Relaxed structures from a DFT study of Ta(NMe2)5 adsorbed on TiN(111), with a full layer of O in the places of the next N, and H on one O in three

They can include metastable forms and reference structures, such as a clean host or a free molecule. Learned potentials proposed many of the starting structures, and made any amorphous part.

A slab (C10H37N68O42TaTi84), relaxed in r2SCAN+rVV10 with the first 84 atoms held:
242
Lattice="13.6884 0 0 -6.8442 11.8545 0 0 0 34" pbc="T T F"
O 4.563 0 5
O 1.629 0.565 5
O 12.385 1.129 5
O 9.452 1.694 5
O 6.518 2.258 5
O 3.585 2.822 5
O 0.652 3.387 5
O -2.281 3.951 5
O 8.474 4.516 5
O 5.541 5.08 5
O 2.607 5.645 5
O -0.326 6.21 5
O -3.259 6.774 5
O 7.496 7.338 5
O 4.563 7.903 5
O 1.63 8.467 5
O -1.304 9.032 5
O -4.237 9.597 5
O 6.518 10.161 5
O 3.585 10.726 5
O 0.652 11.29 5
Ti 9.126 0 5.95
Ti 6.192 0.565 5.95
Ti 3.259 1.129 5.95
Ti 0.326 1.694 5.95
Ti 11.081 2.258 5.95
Ti 8.148 2.822 5.95
Ti 5.215 3.387 5.95
Ti 2.281 3.951 5.95
Ti -0.652 4.516 5.95
Ti 10.103 5.08 5.95
Ti 7.17 5.645 5.95
Ti 4.237 6.21 5.95
Ti 1.304 6.774 5.95
Ti -1.63 7.338 5.95
Ti -4.563 7.903 5.95
Ti 6.192 8.467 5.95
Ti 3.259 9.032 5.95
Ti 0.326 9.597 5.95
Ti -2.607 10.161 5.95
Ti -5.541 10.726 5.95
Ti 5.215 11.29 5.95
N 0 0 7.17
N 10.755 0.565 7.17
N 7.822 1.129 7.17
N 4.889 1.694 7.17
N 1.956 2.258 7.17
N -0.978 2.822 7.17
N 9.777 3.387 7.17
N 6.844 3.951 7.17
N 3.911 4.516 7.17
N 0.978 5.08 7.17
N -1.956 5.645 7.17
N 8.8 6.21 7.17
N 5.867 6.774 7.17
N 2.933 7.338 7.17
N 0 7.903 7.17
N -2.933 8.467 7.17
N 7.822 9.032 7.17
N 4.889 9.597 7.17
N 1.956 10.161 7.17
N -0.978 10.726 7.17
N -3.911 11.29 7.17
Ti 4.563 0 8.389
Ti 1.629 0.565 8.389
Ti 12.385 1.129 8.389
Ti 9.452 1.694 8.389
Ti 6.518 2.258 8.389
Ti 3.585 2.822 8.389
Ti 0.652 3.387 8.389
Ti -2.281 3.951 8.389
Ti 8.474 4.516 8.389
Ti 5.541 5.08 8.389
Ti 2.607 5.645 8.389
Ti -0.326 6.21 8.389
Ti -3.259 6.774 8.389
Ti 7.496 7.338 8.389
Ti 4.563 7.903 8.389
Ti 1.63 8.467 8.389
Ti -1.304 9.032 8.389
Ti -4.237 9.597 8.389
Ti 6.518 10.161 8.389
Ti 3.585 10.726 8.389
Ti 0.652 11.29 8.389
N 9.125 0.002 9.613
N 6.199 0.566 9.613
N 3.26 1.126 9.613
N 0.325 1.696 9.613
N 11.088 2.258 9.613
N 8.15 2.818 9.613
N 5.213 3.389 9.613
N 2.289 3.952 9.613
N -0.649 4.511 9.612
N 10.102 5.081 9.612
N 7.176 5.645 9.613
N 4.239 6.205 9.613
N 1.303 6.774 9.613
N -1.621 7.338 9.611
N -4.561 7.899 9.611
N 6.19 8.469 9.612
N 3.266 9.032 9.613
N 0.329 9.593 9.611
N -2.608 10.163 9.61
N -5.534 10.727 9.612
N 5.216 11.286 9.613
Ti 10.758 0.564 10.835
Ti 4.895 1.692 10.835
Ti 1.958 2.258 10.838
Ti 9.783 3.382 10.835
Ti 6.849 3.95 10.836
Ti 0.983 5.075 10.837
Ti -1.95 5.643 10.832
Ti 8.803 6.208 10.849
Ti 5.872 6.771 10.835
Ti 2.937 7.336 10.835
Ti 0.007 7.905 10.847
Ti -2.927 8.464 10.828
Ti 7.824 9.03 10.832
Ti 1.963 10.158 10.836
Ti -0.973 10.724 10.832
Ti -3.902 11.288 10.847
Ti -6.837 11.853 10.834
Ti 7.825 1.128 10.851
Ti -0.973 2.821 10.854
Ti 3.915 4.515 10.854
Ti 4.894 9.596 10.853
N 1.64 0.558 12.067
N 12.392 1.139 12.068
N 9.447 1.689 12.071
N 6.532 2.247 12.07
N 3.591 2.833 12.07
N 0.643 3.381 12.07
N -2.268 3.941 12.066
N 8.478 4.526 12.066
N 5.532 5.074 12.069
N 2.62 5.635 12.069
N -0.321 6.213 12.067
N -3.268 6.77 12.06
N 7.508 7.328 12.067
N 4.568 7.913 12.07
N 1.622 8.461 12.068
N -1.287 9.02 12.062
N -4.231 9.606 12.062
N 6.51 10.154 12.064
N 3.597 10.715 12.068
N 0.659 11.302 12.069
N -2.289 11.85 12.064
Ti 3.274 1.204 13.246
Ti 10.164 5.028 13.237
Ti 1.367 6.719 13.246
Ti -1.705 7.312 13.243
Ti -4.543 7.981 13.246
Ti 6.258 8.414 13.249
Ti 0.345 9.675 13.247
Ti -2.539 10.106 13.238
Ti -5.617 10.698 13.244
Ti 5.232 11.363 13.242
Ti 6.115 0.536 13.252
Ti 0.38 1.655 13.265
Ti 11.024 2.235 13.262
Ti 8.168 2.9 13.25
Ti 5.279 3.331 13.251
Ti 2.208 3.923 13.253
Ti -0.636 4.571 13.261
Ti 7.094 5.616 13.253
Ti 4.255 6.288 13.252
Ti 3.183 9.004 13.254
Ti 2.351 11.803 13.25
O -1.955 5.655 14.247
O 10.764 0.561 14.272
O 4.892 1.689 14.274
O 1.963 2.255 14.278
O 9.786 3.39 14.27
O 6.852 3.948 14.271
O 0.979 5.08 14.27
O 5.874 6.772 14.271
O 2.936 7.333 14.273
O -2.924 8.465 14.264
O 7.83 9.032 14.269
O 1.962 10.16 14.271
O -0.973 10.721 14.268
O -6.828 11.851 14.259
O 7.828 1.125 14.384
O -0.979 2.805 14.414
O 3.917 4.515 14.386
O 8.807 6.207 14.38
O 0.003 7.9 14.38
O 4.894 9.595 14.383
O -3.901 11.269 14.356
H 7.825 1.119 15.346
H 3.924 4.521 15.349
H 8.809 6.204 15.342
H -0.001 7.91 15.342
H 4.896 9.599 15.347
H -3.89 11.257 15.318
H -1.01 2.754 15.416
H -2.322 4.53 16.214
H 12.243 0.457 16.312
H 3.078 0.961 16.435
H 10.409 2.438 16.516
H -0.624 4.836 16.551
H 1.628 5.332 16.639
H 6.378 10.883 16.643
H 1.513 0.167 16.725
H 2.341 3.719 16.724
C -1.534 4.401 16.959
C 5.698 11.621 17.096
C 2.408 0.558 17.21
N -1.361 2.972 17.259
C 2.046 4.583 17.324
H 4.8 11.076 17.437
C 10.973 2.432 17.458
H -3.905 11.586 17.712
H 10.992 1.421 17.849
H 2.938 5.029 17.792
H 3.99 2.488 17.934
H -1.831 4.969 17.852
N 2.07 1.609 18.147
N 13.184 0.45 18.196
H 10.418 3.062 18.17
N 1.075 4.186 18.328
H 0.25 6.137 18.401
Ta 0.214 2.347 18.48
C 3.295 2.144 18.714
H 7.516 10.617 18.712
C 0.649 5.36 19.068
C 6.801 11.32 19.164
H 3.819 1.366 19.287
H 3.089 2.981 19.378
H 5.957 10.726 19.544
H 1.5 5.806 19.605
H -0.125 5.107 19.793
H -6.395 11.795 20.014
H 11.555 1.685 20.158
N -0.22 2.523 20.398
C 12.207 2.055 20.948
H 1.599 3.375 21.003
C 0.677 2.99 21.435
H 11.687 2.866 21.474
H 12.37 1.241 21.667
H 0.214 3.794 22.023
H 0.932 2.178 22.13

A slab (C10H37N68O42TaTi84), relaxed in r2SCAN+rVV10 with the first 84 atoms held:
242
Lattice="13.6884 0 0 -6.8442 11.8545 0 0 0 34" pbc="T T F"
O 4.563 0 5
O 1.629 0.565 5
O 12.385 1.129 5
O 9.452 1.694 5
O 6.518 2.258 5
O 3.585 2.822 5
O 0.652 3.387 5
O -2.281 3.951 5
O 8.474 4.516 5
O 5.541 5.08 5
O 2.607 5.645 5
O -0.326 6.21 5
O -3.259 6.774 5
O 7.496 7.338 5
O 4.563 7.903 5
O 1.63 8.467 5
O -1.304 9.032 5
O -4.237 9.597 5
O 6.518 10.161 5
O 3.585 10.726 5
O 0.652 11.29 5
Ti 9.126 0 5.95
Ti 6.192 0.565 5.95
Ti 3.259 1.129 5.95
Ti 0.326 1.694 5.95
Ti 11.081 2.258 5.95
Ti 8.148 2.822 5.95
Ti 5.215 3.387 5.95
Ti 2.281 3.951 5.95
Ti -0.652 4.516 5.95
Ti 10.103 5.08 5.95
Ti 7.17 5.645 5.95
Ti 4.237 6.21 5.95
Ti 1.304 6.774 5.95
Ti -1.63 7.338 5.95
Ti -4.563 7.903 5.95
Ti 6.192 8.467 5.95
Ti 3.259 9.032 5.95
Ti 0.326 9.597 5.95
Ti -2.607 10.161 5.95
Ti -5.541 10.726 5.95
Ti 5.215 11.29 5.95
N 0 0 7.17
N 10.755 0.565 7.17
N 7.822 1.129 7.17
N 4.889 1.694 7.17
N 1.956 2.258 7.17
N -0.978 2.822 7.17
N 9.777 3.387 7.17
N 6.844 3.951 7.17
N 3.911 4.516 7.17
N 0.978 5.08 7.17
N -1.956 5.645 7.17
N 8.8 6.21 7.17
N 5.867 6.774 7.17
N 2.933 7.338 7.17
N 0 7.903 7.17
N -2.933 8.467 7.17
N 7.822 9.032 7.17
N 4.889 9.597 7.17
N 1.956 10.161 7.17
N -0.978 10.726 7.17
N -3.911 11.29 7.17
Ti 4.563 0 8.389
Ti 1.629 0.565 8.389
Ti 12.385 1.129 8.389
Ti 9.452 1.694 8.389
Ti 6.518 2.258 8.389
Ti 3.585 2.822 8.389
Ti 0.652 3.387 8.389
Ti -2.281 3.951 8.389
Ti 8.474 4.516 8.389
Ti 5.541 5.08 8.389
Ti 2.607 5.645 8.389
Ti -0.326 6.21 8.389
Ti -3.259 6.774 8.389
Ti 7.496 7.338 8.389
Ti 4.563 7.903 8.389
Ti 1.63 8.467 8.389
Ti -1.304 9.032 8.389
Ti -4.237 9.597 8.389
Ti 6.518 10.161 8.389
Ti 3.585 10.726 8.389
Ti 0.652 11.29 8.389
N 9.125 0.001 9.612
N 6.2 0.564 9.613
N 3.261 1.125 9.612
N 0.324 1.695 9.613
N 11.088 2.258 9.613
N 8.15 2.818 9.612
N 5.214 3.388 9.612
N 2.288 3.952 9.612
N -0.65 4.512 9.612
N 10.102 5.082 9.613
N 7.177 5.645 9.613
N 4.239 6.205 9.612
N 1.302 6.776 9.612
N -1.623 7.339 9.613
N -4.561 7.899 9.612
N 6.192 8.469 9.613
N 3.266 9.032 9.612
N 0.328 9.592 9.612
N -2.609 10.162 9.613
N -5.534 10.725 9.613
N 5.217 11.286 9.612
Ti 10.76 0.563 10.834
Ti 4.895 1.69 10.833
Ti 1.959 2.256 10.833
Ti 9.784 3.384 10.834
Ti 6.848 3.95 10.833
Ti 0.983 5.077 10.834
Ti -1.951 5.643 10.835
Ti 5.872 6.771 10.833
Ti 2.938 7.337 10.833
Ti -2.927 8.464 10.835
Ti 7.826 9.03 10.835
Ti 1.962 10.157 10.833
Ti -0.975 10.724 10.834
Ti -6.838 11.85 10.834
Ti 7.828 1.128 10.852
Ti -0.973 2.821 10.851
Ti 3.916 4.515 10.851
Ti 8.805 6.209 10.852
Ti 0.005 7.902 10.851
Ti 4.894 9.596 10.851
Ti -3.906 11.288 10.852
N 1.641 0.552 12.066
N 12.39 1.138 12.068
N 9.444 1.688 12.067
N 6.532 2.247 12.067
N 3.591 2.832 12.066
N 0.644 3.381 12.067
N -2.268 3.94 12.069
N 8.48 4.525 12.068
N 5.533 5.075 12.065
N 2.62 5.634 12.066
N -0.32 6.219 12.069
N -3.267 6.768 12.068
N 7.509 7.329 12.068
N 4.569 7.912 12.067
N 1.621 8.462 12.066
N -1.291 9.021 12.069
N -4.231 9.606 12.07
N 6.511 10.155 12.068
N 3.599 10.714 12.067
N 0.658 11.299 12.067
N -2.288 11.848 12.067
Ti 3.277 1.202 13.242
Ti 0.391 1.638 13.247
Ti 8.165 2.898 13.249
Ti 5.279 3.334 13.247
Ti 10.169 5.026 13.25
Ti 7.095 5.618 13.25
Ti 4.255 6.283 13.247
Ti 1.368 6.72 13.246
Ti 6.256 8.413 13.248
Ti 2.347 11.8 13.247
Ti 6.118 0.535 13.252
Ti 11.004 2.23 13.254
Ti 2.207 3.923 13.252
Ti -0.632 4.592 13.251
Ti -1.705 7.31 13.254
Ti -4.544 7.98 13.252
Ti 3.184 9.004 13.251
Ti 0.345 9.673 13.251
Ti -2.542 10.107 13.25
Ti -5.616 10.696 13.254
Ti 5.233 11.366 13.251
O 10.761 0.56 14.269
O 4.897 1.691 14.27
O 1.958 2.253 14.261
O 9.782 3.385 14.272
O 6.848 3.953 14.265
O 0.988 5.078 14.272
O -1.948 5.641 14.27
O 5.87 6.772 14.271
O 2.939 7.338 14.263
O -2.926 8.465 14.27
O 7.827 9.026 14.272
O 1.963 10.158 14.268
O -0.971 10.723 14.271
O -6.838 11.852 14.27
O 7.83 1.118 14.375
O -0.972 2.818 14.382
O 3.92 4.506 14.378
O 8.808 6.204 14.375
O 0.007 7.898 14.383
O 4.893 9.591 14.384
O -3.905 11.289 14.385
H 7.838 1.109 15.339
H -0.97 2.814 15.345
H 3.915 4.504 15.343
H 8.785 6.199 15.338
H 0.01 7.894 15.346
H 4.893 9.589 15.347
H -3.902 11.295 15.348
H 3.471 2.052 16.258
H 6.419 2.423 16.502
H 8.083 3.025 16.527
H 2.556 5.811 16.462
H 7.16 6.807 16.493
H 4.231 6.404 16.554
H 2.755 3.526 16.93
H 7.743 5.196 16.977
C 7.299 2.545 17.136
C 3.323 6.228 17.135
C 3.164 2.549 17.186
H 7.679 1.545 17.42
C 7.424 6.17 17.352
H 5.023 0.77 17.486
H 2.937 7.21 17.453
H 2.347 1.951 17.619
H 5.577 7.962 17.724
H 8.271 6.65 17.869
N 4.279 2.662 18.108
N 6.282 6.024 18.233
N 6.983 3.321 18.308
N 3.583 5.364 18.263
C 4.753 1.317 18.402
H 1.564 4.706 18.379
H 8.972 4.027 18.558
C 5.817 7.349 18.607
Ta 5.266 4.327 18.749
H 3.958 0.739 18.897
C 2.361 5.13 19.01
H 5.622 1.338 19.058
C 8.167 3.527 19.119
H 4.927 7.293 19.234
H 6.601 7.886 19.162
H 1.975 6.074 19.424
H 8.57 2.565 19.469
H 2.531 4.441 19.838
H 7.943 4.138 19.995
N 5.212 4.27 20.726
H 4.154 2.458 20.84
H 6.27 6.067 20.994
C 4.597 3.206 21.497
C 5.787 5.289 21.584
H 5.336 2.708 22.14
H 3.806 3.602 22.149
H 5.016 5.758 22.212
H 6.539 4.854 22.257

A slab (C10H37N68O42TaTi84), relaxed in r2SCAN+rVV10 with the first 84 atoms held:
242
Lattice="13.6884 0 0 -6.8442 11.8545 0 0 0 34" pbc="T T F"
O 4.563 0 5
O 1.629 0.565 5
O 12.385 1.129 5
O 9.452 1.694 5
O 6.518 2.258 5
O 3.585 2.822 5
O 0.652 3.387 5
O -2.281 3.951 5
O 8.474 4.516 5
O 5.541 5.08 5
O 2.607 5.645 5
O -0.326 6.21 5
O -3.259 6.774 5
O 7.496 7.338 5
O 4.563 7.903 5
O 1.63 8.467 5
O -1.304 9.032 5
O -4.237 9.597 5
O 6.518 10.161 5
O 3.585 10.726 5
O 0.652 11.29 5
Ti 9.126 0 5.95
Ti 6.192 0.565 5.95
Ti 3.259 1.129 5.95
Ti 0.326 1.694 5.95
Ti 11.081 2.258 5.95
Ti 8.148 2.822 5.95
Ti 5.215 3.387 5.95
Ti 2.281 3.951 5.95
Ti -0.652 4.516 5.95
Ti 10.103 5.08 5.95
Ti 7.17 5.645 5.95
Ti 4.237 6.21 5.95
Ti 1.304 6.774 5.95
Ti -1.63 7.338 5.95
Ti -4.563 7.903 5.95
Ti 6.192 8.467 5.95
Ti 3.259 9.032 5.95
Ti 0.326 9.597 5.95
Ti -2.607 10.161 5.95
Ti -5.541 10.726 5.95
Ti 5.215 11.29 5.95
N 0 0 7.17
N 10.755 0.565 7.17
N 7.822 1.129 7.17
N 4.889 1.694 7.17
N 1.956 2.258 7.17
N -0.978 2.822 7.17
N 9.777 3.387 7.17
N 6.844 3.951 7.17
N 3.911 4.516 7.17
N 0.978 5.08 7.17
N -1.956 5.645 7.17
N 8.8 6.21 7.17
N 5.867 6.774 7.17
N 2.933 7.338 7.17
N 0 7.903 7.17
N -2.933 8.467 7.17
N 7.822 9.032 7.17
N 4.889 9.597 7.17
N 1.956 10.161 7.17
N -0.978 10.726 7.17
N -3.911 11.29 7.17
Ti 4.563 0 8.389
Ti 1.629 0.565 8.389
Ti 12.385 1.129 8.389
Ti 9.452 1.694 8.389
Ti 6.518 2.258 8.389
Ti 3.585 2.822 8.389
Ti 0.652 3.387 8.389
Ti -2.281 3.951 8.389
Ti 8.474 4.516 8.389
Ti 5.541 5.08 8.389
Ti 2.607 5.645 8.389
Ti -0.326 6.21 8.389
Ti -3.259 6.774 8.389
Ti 7.496 7.338 8.389
Ti 4.563 7.903 8.389
Ti 1.63 8.467 8.389
Ti -1.304 9.032 8.389
Ti -4.237 9.597 8.389
Ti 6.518 10.161 8.389
Ti 3.585 10.726 8.389
Ti 0.652 11.29 8.389
N 9.124 0.002 9.613
N 6.199 0.566 9.614
N 3.262 1.125 9.612
N 0.325 1.696 9.613
N 11.088 2.258 9.613
N 8.149 2.818 9.614
N 5.214 3.389 9.613
N 2.289 3.952 9.613
N -0.649 4.512 9.613
N 10.104 5.081 9.613
N 7.177 5.644 9.613
N 4.238 6.205 9.612
N 1.302 6.775 9.613
N -1.621 7.338 9.613
N -4.56 7.899 9.611
N 6.19 8.469 9.611
N 3.265 9.032 9.613
N 0.328 9.592 9.613
N -2.607 10.162 9.612
N -5.533 10.727 9.611
N 5.215 11.287 9.611
Ti 10.758 0.565 10.836
Ti 4.897 1.692 10.838
Ti 1.96 2.258 10.834
Ti 9.783 3.384 10.836
Ti 6.847 3.949 10.837
Ti 0.985 5.076 10.836
Ti -1.95 5.643 10.835
Ti 8.807 6.208 10.849
Ti 5.871 6.771 10.832
Ti 2.938 7.337 10.834
Ti -2.925 8.463 10.832
Ti 7.826 9.031 10.828
Ti 4.894 9.598 10.848
Ti 1.961 10.158 10.835
Ti -0.973 10.725 10.836
Ti -3.904 11.29 10.849
Ti -6.84 11.851 10.831
Ti 7.829 1.126 10.851
Ti -0.974 2.822 10.85
Ti 3.916 4.515 10.853
Ti 0.006 7.902 10.853
N 1.643 0.555 12.062
N 12.391 1.141 12.068
N 9.443 1.689 12.069
N 6.527 2.252 12.074
N 3.594 2.832 12.069
N 0.647 3.383 12.069
N -2.266 3.941 12.07
N 8.481 4.526 12.067
N 5.533 5.073 12.067
N 2.62 5.635 12.067
N -0.319 6.219 12.069
N -3.266 6.768 12.067
N 7.511 7.33 12.061
N 4.567 7.909 12.067
N 1.623 8.462 12.069
N -1.289 9.021 12.068
N -4.23 9.606 12.062
N 6.508 10.156 12.061
N 3.598 10.714 12.068
N 0.658 11.302 12.07
N -2.287 11.849 12.067
Ti 3.28 1.203 13.246
Ti 0.393 1.641 13.244
Ti 8.166 2.899 13.249
Ti 10.17 5.025 13.248
Ti 7.098 5.618 13.244
Ti 1.37 6.72 13.247
Ti -4.544 7.982 13.246
Ti 6.259 8.417 13.237
Ti -2.539 10.106 13.244
Ti -5.62 10.698 13.242
Ti 5.233 11.368 13.248
Ti 2.348 11.802 13.248
Ti 6.117 0.54 13.254
Ti 11.006 2.231 13.255
Ti 5.262 3.347 13.272
Ti 2.228 3.928 13.257
Ti -0.628 4.593 13.254
Ti 4.252 6.265 13.254
Ti -1.705 7.31 13.252
Ti 3.184 9.001 13.253
Ti 0.346 9.675 13.251
O 5.886 6.782 14.245
O 10.763 0.561 14.271
O 4.896 1.69 14.278
O 1.968 2.246 14.259
O 9.783 3.385 14.273
O 6.852 3.957 14.269
O 0.988 5.078 14.272
O -1.947 5.641 14.271
O 2.943 7.336 14.272
O -2.927 8.465 14.269
O 7.827 9.03 14.263
O 1.965 10.158 14.271
O -0.974 10.725 14.274
O -6.835 11.853 14.268
O 7.83 1.126 14.386
O -0.969 2.819 14.385
O 3.902 4.514 14.415
O 8.805 6.208 14.381
O 0.007 7.899 14.383
O 4.896 9.592 14.38
O -3.919 11.272 14.357
H 7.846 1.12 15.349
H -0.965 2.812 15.348
H 8.812 6.213 15.343
H 0.006 7.895 15.346
H 4.904 9.596 15.342
H -3.926 11.255 15.319
H 3.847 4.523 15.418
H 4.736 6.577 16.248
H 1.631 3.745 16.323
H 4.363 0.129 16.383
H 5.849 5.247 16.537
H 2.437 6.314 16.502
H 2.885 1.061 16.708
H 0.897 2.178 16.661
H 6.38 2.173 16.691
H 7.427 3.593 16.658
C 5.022 5.808 16.969
C 1.196 3.138 17.112
C 3.684 0.483 17.174
C 6.979 2.837 17.317
N 3.87 4.939 17.255
C 2.719 5.836 17.448
H 0.275 3.638 17.462
H -3.593 11.451 17.665
H 7.806 2.269 17.772
H 1.858 5.31 17.848
H 6.154 0.09 17.864
H 5.374 6.326 17.873
N 4.425 1.294 18.118
N 2.12 2.928 18.203
H 2.983 6.639 18.152
N 6.147 3.453 18.336
Ta 4.123 3.263 18.476
H 7.413 5.149 18.451
C 5.515 0.502 18.66
H 1.278 1.051 18.72
C 6.945 4.394 19.099
C 1.513 2.026 19.171
H -1.726 11.501 19.224
H 6.14 1.094 19.326
H 0.569 2.444 19.55
H 7.762 3.872 19.62
H 6.338 4.914 19.84
H 2.172 1.849 20.022
H 2.407 4.988 20.154
N 4.058 3.709 20.398
C 3.038 4.586 20.946
H 5.675 2.516 21.001
C 4.891 3.136 21.434
H 3.495 5.426 21.485
H 2.394 4.046 21.654
H 5.37 3.922 22.033
H 4.298 2.515 22.12

A slab (C10H37N68O42TaTi84), relaxed in r2SCAN+rVV10 with the first 84 atoms held:
242
Lattice="13.6884 0 0 -6.8442 11.8545 0 0 0 34" pbc="T T F"
O 4.563 0 5
O 1.629 0.565 5
O 12.385 1.129 5
O 9.452 1.694 5
O 6.518 2.258 5
O 3.585 2.822 5
O 0.652 3.387 5
O -2.281 3.951 5
O 8.474 4.516 5
O 5.541 5.08 5
O 2.607 5.645 5
O -0.326 6.21 5
O -3.259 6.774 5
O 7.496 7.338 5
O 4.563 7.903 5
O 1.63 8.467 5
O -1.304 9.032 5
O -4.237 9.597 5
O 6.518 10.161 5
O 3.585 10.726 5
O 0.652 11.29 5
Ti 9.126 0 5.95
Ti 6.192 0.565 5.95
Ti 3.259 1.129 5.95
Ti 0.326 1.694 5.95
Ti 11.081 2.258 5.95
Ti 8.148 2.822 5.95
Ti 5.215 3.387 5.95
Ti 2.281 3.951 5.95
Ti -0.652 4.516 5.95
Ti 10.103 5.08 5.95
Ti 7.17 5.645 5.95
Ti 4.237 6.21 5.95
Ti 1.304 6.774 5.95
Ti -1.63 7.338 5.95
Ti -4.563 7.903 5.95
Ti 6.192 8.467 5.95
Ti 3.259 9.032 5.95
Ti 0.326 9.597 5.95
Ti -2.607 10.161 5.95
Ti -5.541 10.726 5.95
Ti 5.215 11.29 5.95
N 0 0 7.17
N 10.755 0.565 7.17
N 7.822 1.129 7.17
N 4.889 1.694 7.17
N 1.956 2.258 7.17
N -0.978 2.822 7.17
N 9.777 3.387 7.17
N 6.844 3.951 7.17
N 3.911 4.516 7.17
N 0.978 5.08 7.17
N -1.956 5.645 7.17
N 8.8 6.21 7.17
N 5.867 6.774 7.17
N 2.933 7.338 7.17
N 0 7.903 7.17
N -2.933 8.467 7.17
N 7.822 9.032 7.17
N 4.889 9.597 7.17
N 1.956 10.161 7.17
N -0.978 10.726 7.17
N -3.911 11.29 7.17
Ti 4.563 0 8.389
Ti 1.629 0.565 8.389
Ti 12.385 1.129 8.389
Ti 9.452 1.694 8.389
Ti 6.518 2.258 8.389
Ti 3.585 2.822 8.389
Ti 0.652 3.387 8.389
Ti -2.281 3.951 8.389
Ti 8.474 4.516 8.389
Ti 5.541 5.08 8.389
Ti 2.607 5.645 8.389
Ti -0.326 6.21 8.389
Ti -3.259 6.774 8.389
Ti 7.496 7.338 8.389
Ti 4.563 7.903 8.389
Ti 1.63 8.467 8.389
Ti -1.304 9.032 8.389
Ti -4.237 9.597 8.389
Ti 6.518 10.161 8.389
Ti 3.585 10.726 8.389
Ti 0.652 11.29 8.389
N 9.124 0.002 9.612
N 6.199 0.565 9.613
N 3.261 1.125 9.612
N 0.325 1.695 9.613
N 11.088 2.258 9.613
N 8.15 2.819 9.612
N 5.214 3.388 9.613
N 2.288 3.951 9.613
N -0.65 4.512 9.612
N 10.102 5.082 9.613
N 7.177 5.645 9.613
N 4.239 6.205 9.612
N 1.302 6.775 9.612
N -1.623 7.339 9.613
N -4.56 7.899 9.612
N 6.191 8.469 9.612
N 3.266 9.032 9.612
N 0.328 9.592 9.612
N -2.608 10.162 9.613
N -5.534 10.726 9.613
N 5.217 11.286 9.612
Ti 10.76 0.562 10.833
Ti 4.894 1.69 10.835
Ti 1.96 2.256 10.835
Ti 9.783 3.384 10.833
Ti 6.848 3.951 10.834
Ti 0.983 5.077 10.833
Ti -1.951 5.643 10.835
Ti 5.872 6.77 10.834
Ti 2.938 7.337 10.834
Ti -2.927 8.464 10.834
Ti 7.827 9.03 10.833
Ti 1.96 10.157 10.832
Ti -0.973 10.724 10.835
Ti -6.839 11.852 10.834
Ti 7.827 1.128 10.851
Ti -0.973 2.822 10.852
Ti 3.917 4.515 10.851
Ti 8.805 6.208 10.851
Ti 0.005 7.902 10.851
Ti 4.894 9.595 10.851
Ti -3.905 11.289 10.852
N 1.643 0.555 12.068
N 12.391 1.139 12.067
N 9.444 1.688 12.066
N 6.531 2.248 12.068
N 3.591 2.832 12.069
N 0.644 3.381 12.067
N -2.268 3.941 12.068
N 8.48 4.527 12.068
N 5.533 5.075 12.068
N 2.62 5.633 12.067
N -0.32 6.219 12.068
N -3.267 6.768 12.068
N 7.509 7.328 12.067
N 4.57 7.912 12.067
N 1.622 8.462 12.066
N -1.291 9.021 12.069
N -4.229 9.606 12.067
N 6.51 10.155 12.065
N 3.598 10.714 12.065
N 0.657 11.299 12.067
N -2.29 11.849 12.069
Ti 0.391 1.64 13.249
Ti 11.008 2.229 13.25
Ti 5.28 3.333 13.249
Ti 10.169 5.025 13.249
Ti 4.256 6.286 13.249
Ti 1.368 6.719 13.246
Ti -4.543 7.981 13.25
Ti 6.256 8.414 13.248
Ti 3.187 9.005 13.248
Ti -2.542 10.108 13.25
Ti -5.613 10.698 13.245
Ti 5.233 11.366 13.249
Ti 2.345 11.8 13.244
Ti 6.117 0.536 13.253
Ti 3.278 1.206 13.253
Ti 8.166 2.901 13.251
Ti 2.206 3.923 13.253
Ti -0.633 4.592 13.251
Ti 7.095 5.618 13.252
Ti -1.704 7.31 13.253
Ti 0.346 9.673 13.251
O 10.758 0.555 14.264
O 4.896 1.691 14.269
O 1.961 2.254 14.271
O 9.784 3.382 14.271
O 6.851 3.949 14.269
O 0.985 5.078 14.269
O -1.949 5.641 14.27
O 5.872 6.774 14.272
O 2.937 7.332 14.262
O -2.926 8.464 14.27
O 7.831 9.026 14.262
O 1.963 10.156 14.271
O -0.968 10.722 14.271
O -6.839 11.852 14.272
O 7.827 1.131 14.369
O -0.97 2.822 14.378
O 3.916 4.514 14.383
O 8.805 6.207 14.382
O 0.007 7.899 14.384
O 4.896 9.598 14.378
O -3.908 11.285 14.384
H 7.846 1.105 15.332
H -0.967 2.824 15.342
H 3.918 4.513 15.345
H 8.807 6.204 15.345
H 0.01 7.894 15.347
H 4.906 9.594 15.343
H -3.913 11.28 15.348
H 7.125 10.337 16.264
H 12.141 0.976 16.502
H 4.37 7.754 16.503
H 3.026 8.917 16.531
H 1.139 11.315 16.473
H 10.791 2.119 16.55
H 9.1 0.749 16.994
H 6.18 9.023 16.988
C 11.603 1.673 17.147
C 3.599 8.215 17.14
C 6.825 9.872 17.21
C 1.568 11.834 17.345
H 0.604 0.523 17.384
H -1.406 2.5 17.431
H 2.921 7.395 17.428
H 0.934 9.33 17.607
H 7.741 9.478 17.678
H 7.579 0.462 17.88
N 6.165 10.832 18.079
N 2.26 10.882 18.193
C 0.26 0.064 18.323
N 11.101 0.999 18.319
N 4.167 8.871 18.295
H 5.743 7.457 18.493
C 1.333 9.81 18.515
H 9.5 2.369 18.599
Ta 4.232 10.858 18.737
H -5.692 11.532 18.836
H -0.186 0.84 18.943
C 10.343 1.918 19.147
C 4.94 7.929 19.081
H 1.812 9.044 19.124
H 0.468 10.208 19.066
H 10.98 2.746 19.493
H 4.297 7.116 19.453
H 5.4 8.419 19.941
H 9.938 1.411 20.024
N 4.297 10.849 20.71
H 6.375 11.138 20.832
H 2.23 10.568 20.965
C 5.51 11.027 21.485
C 3.137 10.669 21.561
H 12.286 0.063 22.125
H 5.687 10.162 22.141
H 3.242 9.771 22.186
H 3.008 11.527 22.235
